Relaxed surfaces of Ti3GeN2 (P63/mmc)

Miller indices refer to the conventional cell with roughly a = 3.0 Å, c = 18.0 Å. A slab's termination, or an adsorbate's site, needn't be the most stable one. Unless it was free, the lattice is the bulk crystal's, which may come from another functional.

A (0001) slab with H added as an adsorbate (Ge6HN12Ti18), relaxed in RPBE with the first 27 atoms held:
37
Lattice="0 5.2473 0 -4.5443 2.6236 0 0 0 30.7053" pbc="T T F"
Ge 0 0 5.948
Ge -1.515 2.624 5.948
Ge -3.03 5.247 5.948
Ti -3.03 1.749 8.252
Ti 0 1.749 8.252
Ti -1.515 4.373 8.252
N -1.515 0.875 9.388
N -3.03 3.498 9.388
N 0 3.498 9.388
Ti 0 0 10.63
Ti -1.515 2.624 10.63
Ti -3.03 5.247 10.63
N -3.03 1.749 11.872
N 0 1.749 11.872
N -1.515 4.373 11.872
Ti -1.515 0.875 13.046
Ti -3.03 3.498 13.046
Ti 0 3.498 13.046
Ge 0 0 15.16
Ge -1.515 2.624 15.16
Ge -3.03 5.247 15.16
Ti -1.515 0.875 17.274
Ti -3.03 3.498 17.274
Ti 0 3.498 17.274
N -3.03 1.749 18.448
N 0 1.749 18.448
N -1.515 4.373 18.448
Ti 0 0 19.676
Ti -1.515 2.624 19.708
Ti -3.03 5.247 19.708
N -1.509 0.871 20.96
N -3.035 3.495 20.96
N 0 3.504 20.96
Ti 0 1.722 22.053
Ti -3.053 1.763 22.053
Ti -1.491 4.386 22.053
H 0 0 23.077

A (0001) slab with H added as an adsorbate (Ge6HN12Ti18), relaxed in RPBE with the first 27 atoms held:
37
Lattice="0 5.2473 0 -4.5443 2.6236 0 0 0 30.7053" pbc="T T F"
Ge 0 0 5.948
Ge -1.515 2.624 5.948
Ge -3.03 5.247 5.948
Ti -3.03 1.749 8.252
Ti 0 1.749 8.252
Ti -1.515 4.373 8.252
N -1.515 0.875 9.388
N -3.03 3.498 9.388
N 0 3.498 9.388
Ti 0 0 10.63
Ti -1.515 2.624 10.63
Ti -3.03 5.247 10.63
N -3.03 1.749 11.872
N 0 1.749 11.872
N -1.515 4.373 11.872
Ti -1.515 0.875 13.046
Ti -3.03 3.498 13.046
Ti 0 3.498 13.046
Ge 0 0 15.16
Ge -1.515 2.624 15.16
Ge -3.03 5.247 15.16
Ti -1.515 0.875 17.274
Ti -3.03 3.498 17.274
Ti 0 3.498 17.274
N -3.03 1.749 18.448
N 0 1.749 18.448
N -1.515 4.373 18.448
Ti -1.501 2.616 19.698
Ti -0.013 5.24 19.698
Ti -3.03 5.263 19.698
N -3.03 3.498 20.879
N -1.515 0.875 20.996
N 0 3.498 20.996
Ti -3.03 1.805 22.069
Ti -4.496 4.345 22.069
Ti -1.563 4.345 22.069
H -3.03 3.498 23.235
